Relaxed structures from a DFT study of interstitial H in amorphous In-Ga oxide (In:Ga = 1:1)

They can include metastable forms and reference structures, such as a clean host or a free molecule. Learned potentials proposed many of the starting structures, and made any amorphous part.

A periodic cell (Ga36HIn36O108, charge +1), relaxed in HSE06:
181
Lattice="13.1988 0 0 0 13.1988 0 0 0 13.1988" pbc="T T T"
O 6.363 3.54 0.082
Ga 7.417 12.291 0.079
In 6.975 7.578 0.23
In 12.363 9.512 0.307
In 4.844 10.039 0.256
Ga 5.083 4.804 0.448
Ga 6.051 1.709 0.452
O 2.611 6.169 0.525
O 8.947 6.873 0.496
Ga 10.464 12.99 0.476
O 0.706 3.834 0.553
O 2.94 9.088 0.65
O 1.306 11.789 0.987
In 8.95 3.022 1.289
O 11.567 11.697 1.283
O 12.826 1.182 1.361
O 6.537 9.262 1.352
O 5.821 6.161 1.538
O 3.919 11.306 1.525
O 10.963 3.588 1.642
O 10.61 9.157 1.563
O 4.84 1 1.675
O 9.935 1.039 1.761
O 3.928 4.009 1.778
In 12.692 4.869 1.836
O 11.892 6.764 1.781
Ga 10.148 7.383 1.759
Ga 13.107 12.616 1.816
Ga 2.26 10.336 1.85
O 7.125 12.259 1.901
O 0.392 9.28 2.019
O 7.297 2.014 2.099
Ga 11.617 2.083 2.485
Ga 4.056 2.33 2.609
In 2.973 5.783 2.556
In 5.182 12.27 2.801
O 8.249 4.309 2.885
O 0.985 6.163 2.932
Ga 13.133 7.716 2.894
Ga 6.868 9.423 3.133
In 10.518 10.526 3.072
In 8.314 0.356 3.217
O 2.5 1.724 3.409
O 12.951 3.434 3.384
Ga 5.842 6.398 3.405
O 9.684 6.988 3.485
Ga 6.928 3.145 3.65
O 4.154 7.137 3.59
O 13.023 12.569 3.612
O 2.373 10.19 3.683
O 5.434 10.276 3.837
O 6.982 7.732 3.889
O 5.176 2.652 4.037
Ga 1.433 3.079 3.979
Ga 9.11 5.36 4.016
O 8.546 9.871 4.004
O 9.924 12.303 3.954
O 11.263 1.589 4.227
O 2.58 4.487 4.257
O 11.92 10.159 4.549
O 4.455 13.041 4.529
O 8.102 2.006 4.583
O 6.15 4.953 4.564
In 0.684 10.931 4.624
O 12.815 7.477 4.676
In 3.94 9.037 4.671
O 7.146 12.555 4.709
Ga 11.493 12.998 4.68
O 10.662 4.69 4.981
H 11.281 5.44 5.017
In 8.722 7.993 5.152
In 2.77 0.734 5.335
In 12.15 2.989 5.499
In 4.279 3.859 5.502
In 1.242 6.299 5.471
O 0.93 2.325 5.64
O 8.499 5.933 5.712
O 2.475 8.022 5.725
In 8.068 11.057 5.767
O 1.703 12.326 5.82
Ga 5.711 12.96 5.883
In 12.17 8.821 6.212
O 13.106 4.773 6.341
O 12.082 12.74 6.317
Ga 7.803 1.918 6.389
Ga 6.844 5.317 6.481
O 10.255 8.226 6.499
O 3.346 2.264 6.643
O 4.882 9.571 6.617
O 0.682 10.061 6.624
O 6.094 1.383 6.685
O 8.074 3.692 6.717
O 2.835 5.161 6.711
O 5.532 6.836 6.651
Ga 9.707 4.449 6.756
O 7.719 9.029 6.78
O 10.832 2.967 7.096
O 5.451 4.269 7.147
O 6.54 11.701 7.193
O 4.165 12.724 7.168
O 0.335 7.419 7.264
In 1.655 3.453 7.351
Ga 6.071 8.415 7.423
Ga 1.878 8.724 7.378
O 9.404 11.345 7.354
Ga 1.506 11.589 7.452
O 8.774 0.94 7.6
Ga 4.064 6.195 7.636
Ga 4.689 11.036 7.752
O 2.843 10.425 8.04
In 11.46 11.937 8.032
O 10.327 5.47 8.15
In 12.372 5.907 8.083
In 4.651 1.263 8.248
In 9.461 9.319 8.162
O 11.595 9.836 8.301
Ga 10.181 1.847 8.404
O 7.27 5.574 8.386
O 3.007 7.554 8.38
In 7.909 12.442 8.677
O 0.901 4.881 8.874
O 0.685 12.332 8.866
O 11.369 0.603 9.035
O 1.076 2.244 9.023
Ga 5.825 4.278 9.009
Ga 8.808 6.12 9.112
O 4.424 3.014 9.251
O 5.984 8.254 9.272
O 4.561 5.628 9.361
O 1.166 9.077 9.479
O 6.276 0.387 9.641
O 9.388 7.784 9.554
In 1.574 6.902 9.733
O 8.252 10.54 9.688
O 4.916 10.831 9.67
Ga 1.432 0.568 9.77
O 3.299 0.568 9.872
O 9.524 2.686 9.893
O 12.611 7.05 9.932
In 2.968 9.863 10.142
In 12.492 9.622 10.219
Ga 0.716 3.658 10.266
O 6.768 3.478 10.435
O 11.089 11.427 10.388
O 8.93 13.166 10.411
In 6.601 9.714 10.641
Ga 10.761 0.043 10.676
In 7.734 1.629 10.761
In 4.974 7.018 10.759
O 8.821 5.497 10.866
In 4.769 12.643 10.995
O 12.344 3.207 11.138
In 3.866 2.602 11.151
O 2.97 7.824 11.167
In 10.423 3.997 11.252
O 1.111 5.475 11.378
In 9.519 10.472 11.437
O 0.915 0.296 11.592
O 1.834 2.925 11.599
Ga 12.752 6.476 11.708
In 9.669 7.332 11.699
O 3.066 11.304 11.655
Ga 7.404 4.49 11.847
O 11.07 8.989 11.782
O 8.168 8.884 11.94
O 0.189 10.515 11.959
O 11.161 5.796 12.128
O 6.302 5.993 12.112
O 5.444 8.603 12.07
O 4.88 1.193 12.176
O 3.9 4.442 12.229
O 6.136 11.392 12.238
O 11.245 0.724 12.293
Ga 1.399 11.841 12.294
O 8.867 3.459 12.511
In 0.026 1.981 12.639
O 0.338 7.807 12.695
O 7.469 0.871 12.761
Ga 2.097 4.59 12.751
Ga 2.175 7.751 12.906
O 9.182 11.784 13.038

A periodic cell (Ga36HIn36O108, charge -1), relaxed in r2SCAN:
181
Lattice="13.1988 0 0 0 13.1988 0 0 0 13.1988" pbc="T T T"
O 6.298 3.413 0.071
Ga 7.468 12.198 0.091
H 8.242 5.031 0.221
In 7.01 7.522 0.238
In 12.392 9.643 0.169
In 4.853 10.036 0.234
Ga 10.534 12.884 0.253
Ga 6.032 1.591 0.477
O 0.635 3.811 0.521
Ga 5.114 4.764 0.464
O 9.066 7.106 0.648
O 2.354 6.169 0.653
O 3.008 9.036 0.687
O 11.864 11.702 0.774
In 8.675 3.38 1.111
O 1.54 11.905 1.051
O 12.855 1.179 1.304
O 6.563 9.233 1.349
O 10.8 3.563 1.409
O 9.902 0.878 1.525
O 5.833 6.122 1.547
In 12.441 4.86 1.613
O 4.053 11.176 1.707
Ga 13.172 12.591 1.711
O 4.883 0.929 1.788
O 3.926 4.023 1.794
O 0.568 9.39 1.784
O 12.029 6.849 1.872
Ga 10.268 7.547 1.919
O 10.813 9.299 1.876
Ga 2.327 10.316 1.899
O 7.166 12.203 1.903
O 7.356 2.032 2.085
Ga 11.345 1.955 2.103
Ga 4.056 2.332 2.595
In 2.932 5.876 2.621
O 8.144 4.404 2.948
Ga 0.006 7.989 2.861
In 5.294 12.245 2.924
In 8.387 0.347 3.113
Ga 6.958 9.313 3.098
O 2.435 1.768 3.287
O 12.936 3.758 3.318
Ga 5.897 6.305 3.418
O 1.143 6.684 3.466
O 12.925 12.293 3.488
O 9.828 6.951 3.6
O 4.246 7.148 3.613
In 10.67 10.336 3.64
Ga 6.938 3.11 3.677
O 9.97 12.3 3.749
Ga 1.354 3.167 3.811
O 7.073 7.625 3.843
O 2.422 10.152 3.756
O 11.306 1.625 3.858
O 5.179 2.537 4.06
Ga 9.249 5.274 4.072
O 8.574 9.785 4.109
O 5.682 10.216 4.06
O 2.591 4.494 4.212
O 12.543 8.981 4.274
Ga 11.488 13.083 4.499
O 8.077 1.946 4.611
O 6.076 4.873 4.615
O 7.007 12.576 4.603
O 4.263 12.915 4.628
In 4.007 8.997 4.723
In 0.661 10.798 4.697
O 10.502 4.393 5.025
In 2.536 0.768 5.217
In 8.736 7.89 5.225
In 12.028 2.951 5.321
O 0.878 2.299 5.442
In 4.294 3.793 5.516
In 1.423 6.213 5.524
O 11.638 10.999 5.465
O 8.449 5.886 5.731
In 7.57 10.843 5.709
O 2.548 8.002 5.81
Ga 5.646 13.068 5.798
O 1.392 12.435 5.873
O 11.586 0.509 6.183
O 0.028 4.706 6.284
Ga 7.784 1.892 6.421
Ga 6.859 5.262 6.539
O 10.274 8.305 6.541
In 12.171 9.026 6.467
O 3.282 2.186 6.617
O 4.951 9.564 6.646
O 6.018 1.394 6.713
Ga 9.749 4.359 6.73
O 2.889 5.052 6.697
O 5.474 6.763 6.662
O 0.824 10.09 6.733
O 7.644 8.916 6.836
O 8.075 3.633 6.854
O 0.228 7.386 7.051
O 11.059 3.06 7.213
O 5.465 4.208 7.202
O 9.094 11.303 7.19
O 6.323 11.836 7.163
In 1.554 3.359 7.26
In 11.098 12.069 7.286
Ga 1.913 8.691 7.441
O 3.747 12.594 7.384
O 8.811 0.883 7.548
Ga 6.008 8.299 7.493
Ga 1.877 11.685 7.479
Ga 4.058 6.073 7.696
Ga 4.69 11 7.833
In 12.37 5.765 7.965
O 10.295 5.503 8.076
Ga 10.341 1.752 8.247
In 9.402 9.349 8.19
O 2.938 10.25 8.15
In 4.539 1.214 8.267
O 11.509 10.183 8.268
O 7.262 5.618 8.434
O 2.934 7.397 8.404
In 7.866 12.452 8.665
O 0.98 4.797 8.814
O 11.368 0.333 8.865
O 1.105 2.133 9.007
O 0.959 12.123 9.044
Ga 5.871 4.238 9.059
Ga 8.855 6.126 9.105
O 4.445 2.979 9.283
O 5.88 8.2 9.321
O 4.559 5.55 9.415
O 1.111 9.015 9.414
O 6.289 0.412 9.63
O 9.402 7.798 9.587
O 9.659 2.586 9.736
O 8.261 10.52 9.684
O 4.988 10.836 9.713
Ga 1.518 0.524 9.843
In 1.491 6.856 9.771
O 12.542 6.769 9.852
In 12.845 10.454 9.919
O 3.36 0.559 9.975
Ga 0.795 3.621 10.221
In 2.93 9.821 10.262
O 8.941 13.101 10.385
O 6.807 3.492 10.481
Ga 10.776 13.194 10.559
In 6.601 9.648 10.659
In 7.892 1.659 10.795
In 4.903 6.943 10.834
O 11.207 11.418 10.796
O 8.943 5.445 10.863
O 12.409 3.158 11.039
In 4.894 12.644 11.035
In 3.94 2.633 11.213
In 10.47 3.863 11.19
O 2.905 7.806 11.212
O 1.106 5.439 11.379
In 9.552 10.322 11.449
O 0.99 0.256 11.638
O 1.878 2.912 11.6
Ga 12.703 6.437 11.675
In 9.729 7.245 11.796
O 0.567 10.47 11.845
O 3.273 11.259 11.784
Ga 7.512 4.49 11.915
O 8.124 8.764 11.909
O 11.018 8.896 11.97
O 11.241 0.812 12.141
O 6.286 5.951 12.117
O 5.414 8.549 12.094
O 8.864 3.02 12.236
O 6.195 11.306 12.242
O 4.747 1.136 12.306
O 3.87 4.54 12.264
O 11.224 5.629 12.315
Ga 1.612 11.873 12.39
In 0.025 1.944 12.573
O 0.282 7.796 12.637
O 7.358 0.733 12.712
Ga 2.052 4.587 12.78
Ga 2.087 7.782 12.96
O 9.199 11.674 13.004

A periodic cell (Ga36HIn36O108, charge -1), relaxed in HSE06:
181
Lattice="13.1988 0 0 0 13.1988 0 0 0 13.1988" pbc="T T T"
O 6.293 3.421 0.073
Ga 7.449 12.206 0.08
H 8.231 5.047 0.243
In 7.018 7.512 0.245
In 12.4 9.633 0.161
Ga 10.524 12.856 0.246
In 4.878 10.012 0.256
Ga 6.023 1.6 0.463
O 0.611 3.819 0.517
Ga 5.106 4.764 0.478
O 2.361 6.17 0.657
O 9.069 7.11 0.651
O 3.014 9.043 0.663
O 11.845 11.675 0.776
O 1.509 11.892 1.026
In 8.667 3.425 1.121
O 12.834 1.163 1.285
O 10.792 3.546 1.441
O 6.573 9.214 1.358
O 9.905 0.822 1.54
O 5.848 6.117 1.557
O 4.029 11.208 1.645
In 12.44 4.828 1.659
Ga 13.151 12.578 1.7
O 4.89 0.96 1.791
O 3.927 4.041 1.819
O 0.571 9.354 1.756
O 12.02 6.813 1.895
Ga 10.267 7.538 1.93
O 10.821 9.282 1.913
Ga 2.318 10.316 1.868
O 7.132 12.22 1.891
Ga 11.318 1.918 2.097
O 7.385 2.042 2.076
Ga 4.065 2.351 2.612
In 2.923 5.88 2.628
Ga 0.003 7.978 2.859
In 5.255 12.236 2.903
O 8.151 4.395 2.988
In 8.365 0.323 3.106
Ga 6.925 9.323 3.121
O 2.454 1.787 3.323
O 12.97 3.781 3.36
Ga 5.887 6.317 3.43
O 1.146 6.683 3.479
O 12.897 12.268 3.473
O 9.793 6.959 3.603
O 4.233 7.155 3.596
In 10.661 10.344 3.641
Ga 6.958 3.087 3.674
O 2.405 10.159 3.723
O 9.953 12.299 3.773
O 11.349 1.625 3.859
Ga 1.377 3.179 3.859
O 7.044 7.648 3.876
O 5.583 10.219 3.97
O 5.194 2.577 4.062
Ga 9.241 5.286 4.106
O 8.552 9.797 4.123
O 2.609 4.509 4.231
O 12.569 8.984 4.27
Ga 11.482 13.082 4.497
O 8.062 1.899 4.608
O 6.069 4.905 4.641
O 7.017 12.529 4.614
O 4.287 12.945 4.612
In 3.98 9.004 4.7
In 0.661 10.8 4.683
O 10.511 4.412 5.038
In 2.565 0.779 5.235
In 8.722 7.903 5.234
In 12.038 2.973 5.314
O 0.882 2.313 5.473
In 4.308 3.812 5.527
In 1.431 6.22 5.532
O 11.624 10.976 5.455
O 8.452 5.909 5.752
O 2.549 8.007 5.808
In 7.677 10.886 5.75
O 1.435 12.426 5.844
Ga 5.657 13.032 5.803
O 11.607 0.469 6.183
O 0.039 4.724 6.299
Ga 7.78 1.884 6.42
In 12.172 9.027 6.444
Ga 6.863 5.264 6.544
O 10.268 8.339 6.529
O 3.29 2.203 6.619
O 4.952 9.567 6.625
O 6.024 1.363 6.713
Ga 9.762 4.347 6.741
O 2.897 5.06 6.71
O 5.487 6.765 6.7
O 0.826 10.097 6.714
O 8.085 3.631 6.804
O 7.657 8.947 6.844
O 0.224 7.401 7.038
O 11.042 3.023 7.187
O 5.475 4.203 7.211
O 9.129 11.316 7.24
O 6.353 11.816 7.171
In 1.561 3.372 7.271
In 11.131 12.055 7.292
Ga 1.909 8.697 7.435
O 3.782 12.599 7.366
Ga 6.015 8.322 7.482
Ga 1.884 11.681 7.459
O 8.795 0.887 7.561
Ga 4.063 6.08 7.71
Ga 4.702 10.997 7.82
In 12.391 5.787 7.968
O 10.322 5.484 8.088
O 2.944 10.258 8.129
In 9.422 9.348 8.204
In 4.558 1.217 8.269
Ga 10.33 1.742 8.256
O 11.534 10.175 8.255
O 7.285 5.59 8.437
O 2.922 7.395 8.399
In 7.863 12.457 8.688
O 0.97 4.793 8.824
O 11.352 0.322 8.868
O 1.103 2.142 9.004
O 0.957 12.137 9.012
Ga 5.875 4.237 9.066
Ga 8.87 6.117 9.106
O 4.465 2.967 9.304
O 5.891 8.216 9.314
O 4.575 5.559 9.424
O 1.134 9.036 9.416
O 6.28 0.397 9.636
O 9.419 7.79 9.578
O 9.659 2.598 9.736
O 8.266 10.518 9.701
O 4.984 10.827 9.704
Ga 1.517 0.529 9.826
O 12.58 6.791 9.84
In 1.507 6.867 9.783
In 12.857 10.464 9.901
O 3.357 0.561 9.953
Ga 0.776 3.617 10.223
In 2.955 9.82 10.235
O 8.933 13.124 10.381
O 6.822 3.486 10.477
Ga 10.765 13.162 10.556
In 6.603 9.655 10.659
In 7.899 1.67 10.806
In 4.932 6.963 10.822
O 11.178 11.382 10.755
O 8.926 5.45 10.869
In 4.874 12.642 11.027
O 12.395 3.159 11.055
In 3.911 2.622 11.214
In 10.458 3.869 11.184
O 2.926 7.81 11.202
O 1.11 5.444 11.378
In 9.549 10.296 11.465
O 0.983 0.264 11.618
O 1.859 2.911 11.599
Ga 12.709 6.443 11.662
O 3.233 11.273 11.726
In 9.721 7.235 11.802
O 0.515 10.493 11.837
Ga 7.498 4.488 11.911
O 8.12 8.744 11.899
O 10.996 8.882 12.015
O 11.239 0.769 12.135
O 6.276 5.952 12.124
O 5.428 8.555 12.091
O 8.866 3.038 12.248
O 6.172 11.307 12.243
O 4.739 1.134 12.291
O 3.853 4.499 12.295
O 11.213 5.644 12.252
Ga 1.59 11.873 12.365
In 0.015 1.936 12.565
O 0.297 7.796 12.617
O 7.343 0.737 12.703
Ga 2.037 4.588 12.784
Ga 2.098 7.775 12.951
O 9.174 11.669 12.986

A periodic cell (Ga36HIn36O108, charge -1), relaxed in r2SCAN:
181
Lattice="13.1988 0 0 0 13.1988 0 0 0 13.1988" pbc="T T T"
O 6.347 3.488 0.109
Ga 7.445 12.261 0.091
In 7.01 7.53 0.246
In 12.357 9.594 0.207
In 4.888 10.059 0.252
Ga 10.457 12.851 0.336
Ga 5.99 1.661 0.506
Ga 5.091 4.797 0.502
O 2.967 6.35 0.482
O 9.034 6.99 0.587
O 2.979 9.198 0.616
H 11.228 4.06 0.694
O 11.864 11.737 0.749
O 11.173 3.092 0.779
O 1.581 11.974 0.994
In 8.871 2.734 1.126
O 13.046 1.179 1.237
O 1.129 4.639 1.291
O 6.559 9.234 1.355
O 9.775 0.855 1.542
O 5.966 6.098 1.548
O 12.042 7.343 1.641
O 4.073 11.236 1.69
Ga -0.001 12.573 1.679
O 4.792 0.955 1.759
Ga 10.19 7.677 1.836
O 10.534 9.48 1.846
O 0.55 9.609 1.829
O 4.031 4.052 1.916
Ga 2.349 10.424 1.886
O 7.121 12.22 1.89
O 7.212 1.97 2.168
Ga 11.955 2.226 2.28
In 12.577 5.325 2.252
In 2.734 5.757 2.506
Ga 4.116 2.353 2.692
O 8.627 4.106 2.754
Ga 13.185 8.195 2.855
In 5.278 12.288 2.93
Ga 6.909 9.296 3.114
In 8.353 0.317 3.177
O 12.954 3.437 3.324
O 2.517 1.766 3.441
Ga 10.109 5.053 3.376
Ga 5.826 6.273 3.397
O 0.861 6.629 3.422
O 9.789 6.92 3.486
O 12.982 12.413 3.47
O 4.117 7.014 3.576
Ga 7.095 3.219 3.683
O 2.409 10.163 3.744
In 10.548 10.286 3.732
O 9.932 12.267 3.731
O 11.178 1.612 3.769
O 6.93 7.63 3.911
Ga 1.387 3.088 3.99
O 5.613 10.209 4.037
O 5.248 2.564 4.136
O 8.494 9.724 4.127
O 2.48 4.538 4.271
O 12.48 9.088 4.28
Ga 11.451 13.057 4.431
O 6.296 4.854 4.545
O 7.006 12.533 4.607
O 8.085 1.937 4.65
In 3.972 8.928 4.67
In 0.634 10.858 4.663
O 4.281 12.904 4.671
O 10.59 4.404 5.041
In 8.701 7.707 5.134
In 2.578 0.73 5.334
O 11.639 11.129 5.447
In 11.911 2.725 5.485
In 4.304 3.775 5.543
In 1.393 6.162 5.545
O 0.835 2.254 5.59
O 2.465 7.968 5.743
In 7.479 10.753 5.708
Ga 5.692 13.1 5.79
O 1.34 12.444 5.888
O 11.52 0.581 6.104
O 8.49 6.021 6.234
Ga 7.757 1.933 6.447
O 0.029 4.687 6.369
O 10.222 8.459 6.361
In 12.143 9.061 6.472
O 4.911 9.535 6.607
O 3.27 2.198 6.682
Ga 9.691 4.522 6.655
O 2.886 5.018 6.728
Ga 6.871 5.248 6.661
O 5.435 6.719 6.678
O 0.798 10.079 6.686
O 6 1.393 6.761
O 7.603 8.889 6.821
O 8.071 3.648 6.9
O 0.169 7.392 7.053
O 6.261 11.821 7.147
O 5.44 4.176 7.228
O 9.037 11.325 7.151
O 10.923 3.092 7.286
In 11.023 12.136 7.258
In 1.544 3.37 7.365
Ga 1.849 8.659 7.398
O 3.657 12.607 7.432
Ga 5.977 8.28 7.462
Ga 1.816 11.65 7.468
O 8.733 0.899 7.605
Ga 4.019 6.069 7.721
Ga 4.634 10.991 7.781
In 12.358 5.761 8.033
In 9.354 9.343 8.11
O 2.901 10.224 8.09
O 10.304 5.43 8.219
O 11.463 10.212 8.228
In 4.497 1.214 8.302
Ga 10.196 1.825 8.338
O 2.875 7.394 8.361
O 7.119 5.565 8.599
In 7.8 12.415 8.631
O 11.255 0.37 8.86
O 0.983 4.811 8.922
O 0.877 12.108 9.002
O 1.097 2.183 9.145
Ga 5.737 4.199 9.11
Ga 8.772 6.127 9.066
O 5.845 8.204 9.298
O 4.312 2.96 9.358
O 1.079 9.026 9.391
O 4.445 5.54 9.462
O 9.361 7.801 9.521
O 6.208 0.377 9.612
O 8.227 10.498 9.647
O 4.949 10.823 9.675
Ga 1.436 0.487 9.806
In 1.492 6.862 9.806
O 9.548 2.517 9.911
O 12.572 6.789 9.921
In 12.782 10.415 9.912
O 3.273 0.57 10.038
In 2.92 9.823 10.192
Ga 0.758 3.683 10.381
O 8.811 13.045 10.395
O 6.735 3.397 10.465
Ga 10.64 13.141 10.533
In 6.578 9.655 10.632
O 11.131 11.391 10.736
In 7.747 1.591 10.781
In 4.938 6.962 10.812
O 8.819 5.484 10.861
O 12.305 3.191 11.04
In 4.827 12.609 11.02
In 10.391 3.983 11.139
O 2.948 7.846 11.129
In 3.705 2.506 11.273
In 9.516 10.305 11.446
O 1.102 5.421 11.493
O 0.864 0.178 11.56
In 9.699 7.249 11.738
O 3.205 11.271 11.705
Ga 7.369 4.442 11.846
Ga 12.717 6.484 11.764
O 0.47 10.451 11.847
O 1.652 2.912 11.912
O 8.105 8.764 11.891
O 11.011 8.88 11.97
O 11.074 0.741 12.13
O 6.281 5.933 12.133
O 5.425 8.557 12.097
O 11.18 5.68 12.249
O 6.18 11.355 12.231
O 4.84 1.133 12.256
O 3.855 4.345 12.322
Ga 1.548 11.83 12.347
In 12.944 1.748 12.423
O 8.826 3.394 12.41
O 0.411 7.809 12.659
O 7.446 0.861 12.796
Ga 2.112 4.7 12.922
Ga 2.227 7.839 12.906
O 9.145 11.666 12.985

A periodic cell (Ga36HIn36O108, charge -1), relaxed in HSE06:
181
Lattice="13.1988 0 0 0 13.1988 0 0 0 13.1988" pbc="T T T"
O 6.313 3.484 0.094
Ga 7.421 12.27 0.081
In 7.017 7.52 0.249
In 12.365 9.591 0.191
In 4.918 10.034 0.277
Ga 10.432 12.835 0.338
Ga 5.963 1.665 0.502
Ga 5.075 4.79 0.516
O 2.959 6.355 0.492
O 9.033 7.001 0.592
O 2.992 9.205 0.589
O 11.153 3.071 0.832
H 11.189 4.038 0.797
O 11.833 11.722 0.757
O 1.551 11.963 0.962
O 13.045 1.163 1.214
In 8.875 2.715 1.161
O 1.125 4.662 1.292
O 6.569 9.21 1.364
O 9.701 0.808 1.534
O 5.964 6.093 1.546
O 12.043 7.347 1.647
O 4.047 11.266 1.626
Ga 13.177 12.557 1.663
O 4.774 0.979 1.769
Ga 10.192 7.668 1.848
O 0.551 9.593 1.794
Ga 2.341 10.426 1.85
O 4.012 4.059 1.925
O 10.519 9.467 1.888
O 7.071 12.234 1.878
O 7.195 1.984 2.17
Ga 12.02 2.238 2.29
In 12.59 5.339 2.267
In 2.729 5.758 2.511
Ga 4.106 2.368 2.712
O 8.654 4.076 2.782
Ga 13.184 8.206 2.849
In 5.23 12.273 2.909
Ga 6.88 9.297 3.136
In 8.309 0.292 3.172
O 12.986 3.441 3.326
Ga 10.129 5.038 3.387
Ga 5.83 6.274 3.397
O 0.865 6.645 3.424
O 2.515 1.79 3.49
O 9.786 6.9 3.493
O 12.96 12.387 3.452
O 4.118 7.009 3.571
O 11.219 1.59 3.748
Ga 7.097 3.218 3.693
O 2.391 10.162 3.708
In 10.532 10.29 3.741
O 9.9 12.262 3.75
O 6.927 7.633 3.923
O 5.517 10.194 3.948
O 5.232 2.603 4.149
Ga 1.389 3.109 4.051
O 8.47 9.728 4.14
O 2.479 4.561 4.291
O 12.498 9.113 4.27
Ga 11.437 13.038 4.415
O 6.322 4.861 4.535
O 8.047 1.897 4.649
In 3.947 8.928 4.646
In 0.643 10.869 4.648
O 7.009 12.478 4.619
O 4.3 12.922 4.657
O 10.62 4.375 5.045
In 8.704 7.704 5.131
In 2.61 0.737 5.348
O 11.628 11.133 5.439
In 11.888 2.673 5.498
In 1.413 6.174 5.549
O 0.81 2.281 5.633
In 4.307 3.775 5.575
O 2.47 7.971 5.744
In 7.584 10.781 5.751
Ga 5.699 13.056 5.797
O 1.378 12.446 5.86
O 11.512 0.56 6.089
O 8.511 6.023 6.227
O 10.216 8.515 6.331
Ga 7.742 1.927 6.449
O 0.064 4.743 6.393
In 12.146 9.08 6.448
Ga 9.713 4.517 6.647
O 4.916 9.529 6.589
O 3.257 2.206 6.696
O 2.911 5.018 6.744
Ga 6.895 5.245 6.66
O 5.458 6.712 6.706
O 0.806 10.095 6.663
O 5.995 1.358 6.759
O 7.621 8.908 6.833
O 8.089 3.645 6.855
O 0.165 7.434 7.049
O 5.476 4.158 7.227
O 9.069 11.341 7.196
O 6.29 11.796 7.156
O 10.905 3.063 7.289
In 11.047 12.136 7.264
In 1.535 3.397 7.379
Ga 1.838 8.666 7.394
Ga 1.829 11.651 7.447
O 3.691 12.603 7.41
Ga 5.991 8.293 7.45
O 8.7 0.916 7.638
Ga 4.03 6.083 7.733
Ga 4.647 10.979 7.771
In 12.384 5.801 8.035
In 9.374 9.339 8.122
O 2.906 10.229 8.071
O 10.34 5.445 8.189
O 11.487 10.215 8.209
In 4.508 1.216 8.302
Ga 10.169 1.827 8.369
O 2.861 7.389 8.355
O 7.162 5.544 8.592
In 7.797 12.411 8.653
O 11.228 0.363 8.863
O 0.979 4.818 8.942
O 0.875 12.134 8.96
O 1.088 2.199 9.142
Ga 5.765 4.203 9.108
Ga 8.81 6.113 9.067
O 5.85 8.214 9.291
O 4.358 2.95 9.377
O 1.099 9.05 9.392
O 4.482 5.549 9.46
O 9.385 7.794 9.51
O 6.2 0.362 9.624
O 8.227 10.492 9.657
O 4.948 10.814 9.667
Ga 1.442 0.5 9.781
In 1.508 6.873 9.816
O 12.606 6.815 9.915
In 12.796 10.437 9.885
O 3.274 0.579 10.009
O 9.55 2.514 9.955
In 2.946 9.815 10.165
Ga 0.746 3.686 10.392
O 8.801 13.054 10.395
O 6.767 3.401 10.466
Ga 10.626 13.114 10.535
In 6.578 9.656 10.63
O 11.102 11.358 10.693
In 7.724 1.58 10.773
In 4.968 6.97 10.806
O 8.841 5.477 10.858
In 4.802 12.608 11.019
O 12.302 3.191 11.077
O 2.969 7.846 11.116
In 10.386 3.972 11.192
In 3.704 2.517 11.273
O 0.864 0.181 11.527
O 1.102 5.428 11.497
In 9.51 10.284 11.459
O 3.163 11.284 11.639
In 9.693 7.238 11.749
Ga 12.725 6.497 11.754
O 0.416 10.479 11.831
O 1.655 2.913 11.9
Ga 7.369 4.438 11.862
O 8.102 8.747 11.875
O 10.983 8.871 12.017
O 11.085 0.701 12.13
O 6.298 5.941 12.125
O 5.436 8.56 12.094
O 11.188 5.7 12.218
O 6.153 11.353 12.232
O 4.8 1.125 12.256
O 3.842 4.343 12.337
Ga 1.53 11.829 12.317
In 12.948 1.72 12.405
O 8.831 3.443 12.477
O 0.428 7.821 12.638
O 7.405 0.864 12.777
Ga 2.105 4.709 12.926
Ga 2.241 7.838 12.895
O 9.115 11.666 12.964
